Relaxed structures: Fm-3m Xe(111) on P-3m1 ZrSe2(0001)

3 cells of Xe(111) on 4 of ZrSe2(0001), with [11-2] along [11-20]; the film is strained by +1.3% and +1.3% in the plane and −0.4% along its normal. The learned potential PET-MAD placed the film on the substrate, for up to three pairs of terminations. DFT then relaxed up to 6 Å on each side of the interface, with the rest of the substrate held and the rest of the film rigid, and the same atoms of each slab alone.

The interface (Se32Xe18Zr16), relaxed in r2SCAN+rVV10:
66
Lattice="7.5918 0 0 -3.7959 6.5747 0 0 0 57.6" pbc="T T F"
Se 1.899 1.095 7.156
Se 5.695 1.095 7.156
Se 0.001 4.383 7.156
Se 3.797 4.383 7.156
Zr 1.893 3.279 8.719
Zr 5.689 3.279 8.719
Zr -0.005 6.566 8.719
Zr 3.791 6.566 8.719
Se -0.002 2.193 10.276
Se 3.794 2.193 10.276
Se -1.899 5.48 10.276
Se 1.897 5.48 10.276
Se 1.898 1.096 13.295
Se 5.694 1.096 13.295
Se 0 4.383 13.295
Se 3.796 4.383 13.295
Zr 0 0 14.862
Zr 3.796 0 14.862
Zr -1.898 3.287 14.862
Zr 1.898 3.287 14.862
Se 0 2.192 16.43
Se 3.796 2.192 16.43
Se -1.898 5.479 16.43
Se 1.898 5.479 16.43
Se 1.898 1.096 19.487
Se 5.694 1.096 19.487
Se 0 4.383 19.487
Se 3.796 4.383 19.487
Zr 0 0 21.055
Zr 3.796 0 21.055
Zr -1.898 3.287 21.055
Zr 1.898 3.287 21.055
Se 0 2.192 22.622
Se 3.796 2.192 22.622
Se -1.898 5.479 22.622
Se 1.898 5.479 22.622
Se 1.901 1.101 25.655
Se 5.697 1.099 25.653
Se 0.004 4.386 25.656
Se 3.797 4.385 25.655
Zr 0.001 0.004 27.22
Zr 3.8 0.004 27.22
Zr -1.895 3.289 27.22
Zr 1.901 3.291 27.223
Se 0.002 2.194 28.789
Se 3.8 2.195 28.79
Se -1.895 5.482 28.773
Se 1.901 5.483 28.789
Xe 5.701 1.094 32.411
Xe 1.904 3.287 32.432
Xe -1.891 5.474 32.685
Xe 0.624 1.102 36.119
Xe 4.418 3.251 36.113
Xe 0.66 5.469 36.118
Xe 3.152 1.089 39.661
Xe -0.644 3.281 39.661
Xe 3.152 5.472 39.661
Xe 5.682 1.089 43.18
Xe 1.886 3.281 43.18
Xe -1.909 5.472 43.18
Xe 0.602 1.097 46.767
Xe 4.398 3.288 46.767
Xe 0.602 5.48 46.767
Xe 3.144 1.069 50.371
Xe -0.652 3.261 50.371
Xe 3.144 5.452 50.371

The strained slab of Fm-3m Xe(111) alone (Xe18), relaxed in r2SCAN+rVV10:
18
Lattice="7.5918 0 0 -3.7959 6.5747 0 0 0 32" pbc="T T F"
Xe 5.633 1.077 7.067
Xe 1.836 3.269 7.068
Xe -1.959 5.461 7.069
Xe 0.583 1.086 10.651
Xe 4.381 3.277 10.651
Xe 0.584 5.469 10.65
Xe 3.135 1.095 14.223
Xe -0.661 3.286 14.223
Xe 3.135 5.478 14.223
Xe 5.665 1.095 17.742
Xe 1.869 3.286 17.742
Xe -1.927 5.478 17.742
Xe 0.585 1.102 21.329
Xe 4.381 3.294 21.329
Xe 0.585 5.485 21.329
Xe 3.127 1.075 24.933
Xe -0.669 3.267 24.933
Xe 3.127 5.458 24.933
